Relaxed point defects in CsNa2AuS2 (Pnnm)

Each is one defect in a periodic cell, named by the atoms that it adds and removes. Nearby atoms may have rearranged, and its site needn't be the most stable one. Unless it was free, the lattice is the bulk crystal's, which may come from another functional.

Pr in place of one Na atom (Au8Cs8Na15PrS16, charge +2), loosely relaxed in r2SCAN+rVV10:
48
Lattice="7.0413 0 9.5941 -7.0413 0 9.5941 7.0413 -10.4846 0" pbc="T T T"
Na 6.535 -7.706 2.397
Cs 3.471 -5.248 2.413
Na 0.274 -3.049 2.459
Na 3.682 -1.926 4.715
Na 3.252 -8.298 4.844
S 5.649 -7.081 4.779
Au 0.042 -5.268 4.85
S 1.414 -3.414 4.87
Cs 0.022 -0.037 4.893
Cs 3.875 -4.941 6.716
S 9.078 -8.651 7.147
Au 10.546 -10.417 7.173
Na 6.804 -7.321 7.176
S 4.976 -1.691 7.155
S 2.086 -8.636 7.318
Na 0.273 -3.3 7.337
S -2.041 -1.733 7.263
Au 3.598 -10.395 7.371
Cs 6.919 -10.301 9.596
Na 10.151 -8.445 9.594
S -1.64 -7.16 9.592
Pr 2.767 -7.217 9.598
S 5.501 -6.989 9.593
Au 0.036 -5.646 9.594
Au 6.941 -5.192 9.592
S 1.954 -4.357 9.596
S 8.422 -3.471 9.591
Na 3.811 -2.176 9.593
Na -3.357 -2.134 9.593
Cs 7.025 -0.122 9.59
Au 3.599 -10.402 11.816
S 2.086 -8.644 11.867
Na 0.275 -3.301 11.852
S -2.042 -1.743 11.923
Au 10.55 -10.415 12.013
S 9.078 -8.654 12.043
Na 6.806 -7.32 12.01
S 4.981 -1.689 12.031
Cs 3.882 -4.944 12.471
Na 3.247 -8.296 14.342
Au 0.045 -5.267 14.337
S 1.418 -3.413 14.318
Cs 0.016 -0.036 14.293
S 5.646 -7.083 14.404
Na 3.684 -1.923 14.47
Na 0.27 -3.049 16.726
Na 6.536 -7.696 16.787
Cs 3.472 -5.248 16.771

Pr in place of one Na atom (Au8Cs8Na15PrS16), loosely relaxed in r2SCAN+rVV10:
48
Lattice="7.0413 0 9.5941 -7.0413 0 9.5941 7.0413 -10.4846 0" pbc="T T T"
Cs 3.57 -5.205 2.387
Na 3.293 -8.396 4.77
Au 7.032 -5.227 4.825
S 1.449 -3.432 4.781
Na 3.709 -2.001 4.791
Cs -0.019 -0.014 4.845
S 5.549 -6.994 4.853
S 1.98 -8.726 7.095
Na -0.29 -7.335 7.133
Cs 3.561 -5.066 7.091
Au 10.555 -10.463 7.2
S 9.096 -8.684 7.213
Na 6.798 -7.373 7.197
Na 0.225 -3.176 7.213
Na 7.303 -3.085 7.173
S -2.072 -1.846 7.16
S 4.98 -1.755 7.193
Au -3.505 -0.014 7.414
Na 10.361 -8.364 9.588
Pr 2.981 -8.158 9.594
S -1.324 -7.134 9.596
S 5.511 -7.013 9.595
Au 0.216 -5.398 9.586
Au 7.004 -5.253 9.589
S 1.502 -3.472 9.584
S 8.477 -3.512 9.587
Na -3.306 -2.017 9.603
Na 3.74 -2.044 9.598
Cs -0.056 -0.072 9.6
Cs 6.995 -0.083 9.6
Au 3.554 -10.47 11.733
Au 10.555 -10.452 11.986
S 9.098 -8.671 11.968
Na 6.791 -7.374 11.996
Na 0.227 -3.174 11.966
Na 7.293 -3.075 11.993
S -2.068 -1.833 12.049
S 4.972 -1.75 12.008
S 2.007 -8.676 12.101
Na -0.288 -7.329 12.064
Cs 3.57 -5.078 12.076
S 5.56 -6.985 14.348
Cs -0.033 -0.018 14.335
Na 3.306 -8.387 14.426
Au 7.024 -5.207 14.361
S 1.462 -3.456 14.388
Na 3.711 -2.015 14.409
Cs 3.56 -5.216 16.809

Pr in place of one Na atom (Au8Cs8Na15PrS16, charge +1, atomic moments summing to 0.4 μB), loosely relaxed in r2SCAN+rVV10:
48
Lattice="7.0413 0 9.5941 -7.0413 0 9.5941 7.0413 -10.4846 0" pbc="T T T"
Cs 3.549 -5.227 2.391
Na 6.722 -7.358 2.483
Na 3.276 -8.346 4.745
Au 7.023 -5.216 4.822
S 1.437 -3.424 4.797
Na 3.724 -2.04 4.783
S 5.557 -6.995 4.857
Cs -0.016 -0.011 4.855
S 1.975 -8.735 7.097
Cs 3.574 -5.052 7.076
Au 10.555 -10.456 7.207
S 9.108 -8.669 7.233
Na 6.814 -7.363 7.192
Na 0.228 -3.168 7.224
Na 7.29 -3.076 7.176
S -2.079 -1.788 7.2
S 4.971 -1.75 7.175
Au 3.524 -10.48 7.294
Na 10.386 -8.342 9.595
Pr 3.042 -8.191 9.589
S -1.288 -7.163 9.594
S 5.514 -7.006 9.591
Au 0.213 -5.417 9.591
Au 7.005 -5.248 9.59
S 1.519 -3.52 9.591
S 8.465 -3.503 9.592
Na 3.764 -2.091 9.594
Na -3.344 -2.033 9.597
Cs 0.05 -0.071 9.595
Cs 6.932 -0.096 9.596
Au 3.536 -10.466 11.887
Au 10.553 -10.453 11.982
S 9.106 -8.666 11.956
Na 6.808 -7.364 11.993
Na 0.228 -3.164 11.959
Na 7.285 -3.076 12.006
S -2.079 -1.784 11.991
S 4.967 -1.748 12.016
S 1.993 -8.714 12.089
Cs 3.578 -5.056 12.101
S 5.56 -6.988 14.33
Cs -0.02 -0.013 14.329
Na 3.282 -8.348 14.447
Au 7.024 -5.208 14.362
S 1.438 -3.435 14.385
Na 3.724 -2.054 14.407
Na 6.718 -7.357 16.704
Cs 3.549 -5.229 16.802

Pr in place of one Na atom (Au8Cs8Na15PrS16, charge +2), relaxed in HSE06:
48
Lattice="7.0413 0 9.5941 -7.0413 0 9.5941 7.0413 -10.4846 0" pbc="T T T"
Na 6.516 -7.737 2.386
Cs 3.469 -5.251 2.404
Na 0.297 -3.015 2.458
Na 3.716 -1.956 4.709
Na 3.221 -8.253 4.844
S 5.645 -7.073 4.765
Au 0.045 -5.273 4.853
S 1.425 -3.428 4.866
Cs 0.017 -0.05 4.904
Cs 3.872 -4.927 6.709
S 9.062 -8.666 7.146
Au 10.536 -10.424 7.179
Na 6.748 -7.38 7.175
S 4.976 -1.688 7.157
Na 0.305 -3.265 7.333
S -2.032 -1.713 7.268
Au 3.604 -10.376 7.384
S 2.122 -8.592 7.373
Cs 6.933 -10.317 9.595
Na 10.116 -8.383 9.595
Pr 2.784 -7.209 9.598
S -1.648 -7.133 9.59
S 5.45 -6.985 9.592
Au 0.043 -5.64 9.594
Au 6.904 -5.195 9.592
S 1.981 -4.401 9.597
S 8.41 -3.489 9.593
Na -3.331 -2.176 9.591
Na 3.862 -2.246 9.593
Cs 7.014 -0.14 9.59
Au 3.606 -10.38 11.802
S 2.123 -8.597 11.813
Na 0.307 -3.265 11.858
S -2.032 -1.719 11.915
Au 10.538 -10.423 12.007
S 9.062 -8.666 12.045
Na 6.75 -7.378 12.008
S 4.979 -1.686 12.027
Cs 3.875 -4.927 12.477
Na 3.216 -8.25 14.345
Au 0.047 -5.272 14.334
S 1.429 -3.428 14.325
Cs 0.012 -0.05 14.283
S 5.644 -7.075 14.416
Na 3.717 -1.954 14.475
Na 0.294 -3.017 16.729
Na 6.518 -7.728 16.796
Cs 3.469 -5.25 16.781

Pr in place of one Na atom (Au8Cs8Na15PrS16, charge +1, atomic moments summing to 0.4 μB), loosely relaxed in HSE06:
48
Lattice="7.0413 0 9.5941 -7.0413 0 9.5941 7.0413 -10.4846 0" pbc="T T T"
Cs 3.548 -5.22 2.389
Na 0.279 -3.04 2.417
Na 6.693 -7.409 2.481
Na 3.242 -8.297 4.762
Au 7.025 -5.219 4.821
S 1.442 -3.436 4.802
Na 3.754 -2.081 4.779
S 5.552 -6.986 4.856
Cs -0.025 -0.024 4.865
Cs 3.563 -5.028 7.073
Au 10.559 -10.452 7.2
S 2.01 -8.71 7.161
S 9.105 -8.672 7.225
Na 6.774 -7.41 7.195
Na 0.256 -3.118 7.227
S -2.076 -1.773 7.204
S 4.978 -1.741 7.175
Au 3.537 -10.466 7.307
Na 10.353 -8.307 9.596
Pr 3.083 -8.23 9.591
S -1.292 -7.163 9.592
S 5.471 -7.004 9.589
Au 0.202 -5.411 9.591
Au 6.972 -5.253 9.591
S 1.513 -3.521 9.593
S 8.458 -3.53 9.594
Na -3.317 -2.083 9.595
Na 3.791 -2.141 9.593
Cs 0.044 -0.078 9.594
Cs 6.917 -0.099 9.595
Au 3.546 -10.455 11.876
Au 10.557 -10.45 11.988
S 2.024 -8.694 12.029
S 9.103 -8.67 11.966
Na 6.771 -7.411 11.986
Na 0.257 -3.118 11.961
S -2.075 -1.77 11.984
S 4.976 -1.74 12.013
Cs 3.564 -5.032 12.106
S 5.555 -6.98 14.327
Cs -0.028 -0.025 14.32
Na 3.247 -8.296 14.431
Au 7.025 -5.211 14.364
S 1.444 -3.445 14.385
Na 3.757 -2.092 14.408
Na 6.69 -7.409 16.703
Cs 3.548 -5.222 16.803
Na 0.282 -3.039 16.769

Pr in place of one Na atom (Au8Cs8Na15PrS16), loosely relaxed in HSE06:
48
Lattice="7.0413 0 9.5941 -7.0413 0 9.5941 7.0413 -10.4846 0" pbc="T T T"
Cs 3.571 -5.193 2.389
Na 0.288 -3.036 2.401
Na 6.732 -7.375 2.467
Na 3.257 -8.349 4.791
Au 7.032 -5.23 4.827
S 1.451 -3.442 4.787
Na 3.737 -2.039 4.783
S 5.547 -6.989 4.851
Cs -0.024 -0.021 4.853
Cs 3.55 -5.048 7.098
Au 10.558 -10.456 7.201
S 2.016 -8.705 7.163
S 9.097 -8.682 7.211
Na 6.753 -7.429 7.204
Na 0.255 -3.123 7.217
S -2.068 -1.835 7.162
S 4.988 -1.738 7.19
Au -3.5 -0.015 7.419
Na 10.336 -8.319 9.592
Pr 3.024 -8.161 9.596
S -1.319 -7.136 9.593
S 5.466 -7.013 9.592
Au 0.2 -5.388 9.586
Au 6.966 -5.26 9.589
S 1.5 -3.478 9.587
S 8.466 -3.543 9.589
Na -3.294 -2.055 9.601
Na 3.775 -2.108 9.597
Cs -0.077 -0.084 9.601
Cs 6.993 -0.094 9.599
Au 3.56 -10.473 11.719
Au 10.558 -10.446 11.988
S 2.038 -8.658 12.035
S 9.098 -8.671 11.977
Na 6.746 -7.431 11.983
Na 0.258 -3.126 11.967
S -2.061 -1.826 12.043
S 4.982 -1.734 12.007
Cs 3.557 -5.056 12.073
S 5.556 -6.982 14.344
Cs -0.039 -0.028 14.327
Na 3.267 -8.345 14.406
Au 7.026 -5.212 14.36
S 1.464 -3.465 14.391
Na 3.74 -2.053 14.409
Na 6.73 -7.383 16.725
Cs 3.566 -5.205 16.807
Na 0.294 -3.038 16.771
